Relaxed surfaces of TiNbO4 (Pc)

Miller indices refer to the conventional cell with roughly a = 4.9 Å, b = 4.9 Å, c = 5.1 Å, beta = 101.3°. A slab's termination, or an adsorbate's site, needn't be the most stable one. Unless it was free, the lattice is the bulk crystal's, which may come from another functional.

A (11-1) slab with H added as an adsorbate (1 H, 6 Nb, 24 O and 6 Ti atoms, net moment 4.9 μB), relaxed in RPBE with the first 18 atoms held:
37
Lattice="6.4954 0 0 3.0755 6.3989 0 0 0 23.4057" pbc="T T F"
O 6.463 4.608 6.06
O 2.886 5.463 6.568
O 4.902 2.254 6.688
Nb 4.901 4.575 6.986
O 1.886 0.196 7.129
O 1.258 2.505 7.212
Nb 6.405 0.935 7.325
Ti 3.162 1.694 7.574
Ti 7.887 4.422 7.643
O 4.482 0.196 8.049
O 3.286 3.587 8.24
O 6.02 4.298 8.543
O 6.623 0.722 9.252
O 2.802 1.438 9.63
O 8.129 4.813 9.789
Nb 4.727 0.574 10.086
O 4.913 2.532 10.348
Nb 3.017 3.378 10.398
Ti 6.195 4.148 10.525
O 4.312 4.952 10.592
Ti 1.411 0.467 10.867
O 7.616 2.801 11.229
O 6.44 6.041 11.32
O 6.028 0.346 11.688
O 3.274 3.069 12.379
O 1.686 0.839 12.865
O 5.842 3.904 12.854
Nb 7.864 2.994 13.388
Ti 6.211 0.137 13.556
O 7.995 4.923 13.557
Nb 5.948 5.74 13.619
O 4.283 0.843 13.845
Ti 4.357 2.758 13.89
O 6.402 1.976 14.311
O 4.141 5.321 14.299
O 2.672 2.79 14.771
H 6.308 5.495 15.335

A (11-1) slab (6 Nb, 24 O and 6 Ti atoms, net moment 5.9 μB), relaxed in RPBE with the first 18 atoms held:
36
Lattice="6.4954 0 0 3.0755 6.3989 0 0 0 23.4057" pbc="T T F"
O 6.463 4.608 6.06
O 2.886 5.463 6.568
O 4.902 2.254 6.688
Nb 4.901 4.575 6.986
O 1.886 0.196 7.129
O 1.258 2.505 7.212
Nb 6.405 0.935 7.325
Ti 3.162 1.694 7.574
Ti 7.887 4.422 7.643
O 4.482 0.196 8.049
O 3.286 3.587 8.24
O 6.02 4.298 8.543
O 6.623 0.722 9.252
O 2.802 1.438 9.63
O 8.129 4.813 9.789
Nb 4.727 0.574 10.086
O 4.913 2.532 10.348
Nb 3.017 3.378 10.398
Ti 6.184 4.121 10.538
O 4.315 4.948 10.577
Ti 1.354 0.483 10.884
O 7.635 2.772 11.192
O 6.419 6.063 11.372
O 5.995 0.329 11.722
O 3.263 3.169 12.385
O 5.918 3.89 12.718
O 1.662 0.907 12.876
Nb 7.858 3.004 13.373
Nb 6.029 5.794 13.411
Ti 6.217 0.188 13.613
O 7.939 4.961 13.775
O 4.285 0.887 13.856
Ti 4.372 2.835 13.904
O 6.393 2.049 14.363
O 4.454 5.335 14.391
O 2.708 2.833 14.771

A (11-1) slab with N added as an adsorbate (1 N, 6 Nb, 24 O and 6 Ti atoms, net moment 2.9 μB), relaxed in RPBE with the first 18 atoms held:
37
Lattice="6.4954 0 0 3.0755 6.3989 0 0 0 23.4057" pbc="T T F"
O 2.685 2.83 6.165
O 4.43 5.346 6.534
O 6.383 2.04 6.57
Ti 4.335 2.826 7.012
O 4.274 0.887 7.095
O 7.931 4.958 7.184
Ti 6.216 0.187 7.329
Nb 6.012 5.789 7.511
Nb 7.819 3.003 7.585
O 1.659 0.907 8.061
O 5.897 3.888 8.203
O 3.237 3.172 8.544
O 6.018 0.355 9.252
O 6.419 6.047 9.566
O 7.587 2.734 9.774
Ti 1.365 0.483 10.048
Ti 6.151 4.15 10.417
O 4.308 4.954 10.356
O 4.92 2.541 10.563
Nb 2.951 3.416 10.555
Nb 4.89 0.585 10.947
O 8.072 4.836 10.996
O 2.812 1.399 11.322
O 6.646 0.729 11.613
O 5.972 4.356 12.429
O 3.288 3.57 12.503
O 4.512 0.315 13.023
Ti 2.994 1.698 13.364
Ti 7.549 4.571 13.661
O 7.71 2.667 13.814
O 1.825 0.343 13.947
Nb 4.592 4.318 13.926
Nb 6.392 1.023 14.309
N 4.568 2.514 14.419
O 2.834 5.255 14.369
O 6.334 4.714 14.912
O 6.408 1.084 16.004

A (11-1) slab with N added as an adsorbate (1 N, 6 Nb, 24 O and 6 Ti atoms, net moment 2.9 μB), relaxed in RPBE with the first 18 atoms held:
37
Lattice="6.4954 0 0 3.0755 6.3989 0 0 0 23.4057" pbc="T T F"
O 2.685 2.83 6.165
O 4.43 5.346 6.534
O 6.383 2.04 6.57
Ti 4.335 2.826 7.012
O 4.274 0.887 7.095
O 7.931 4.958 7.184
Ti 6.216 0.187 7.329
Nb 6.012 5.789 7.511
Nb 7.819 3.003 7.585
O 1.659 0.907 8.061
O 5.897 3.888 8.203
O 3.237 3.172 8.544
O 6.018 0.355 9.252
O 6.419 6.047 9.566
O 7.587 2.734 9.774
Ti 1.365 0.483 10.048
Ti 6.151 4.15 10.417
O 4.308 4.954 10.356
O 4.936 2.527 10.611
Nb 2.949 3.434 10.629
Nb 4.689 0.583 10.852
O 8.131 4.84 10.949
O 2.775 1.44 11.116
O 6.668 0.676 11.637
O 5.883 4.483 12.388
O 4.532 0.481 12.779
O 3.415 3.507 12.763
O 1.209 2.491 13.355
Nb 6.458 0.973 13.551
Ti 3.198 1.823 13.841
O 1.994 0.238 14.002
Nb 4.987 4.624 13.954
O 5.24 2.155 14.383
Ti 8.25 4.018 14.421
O 2.963 5.565 14.388
O 6.472 4.476 15.088
N 2.847 2.91 15.308
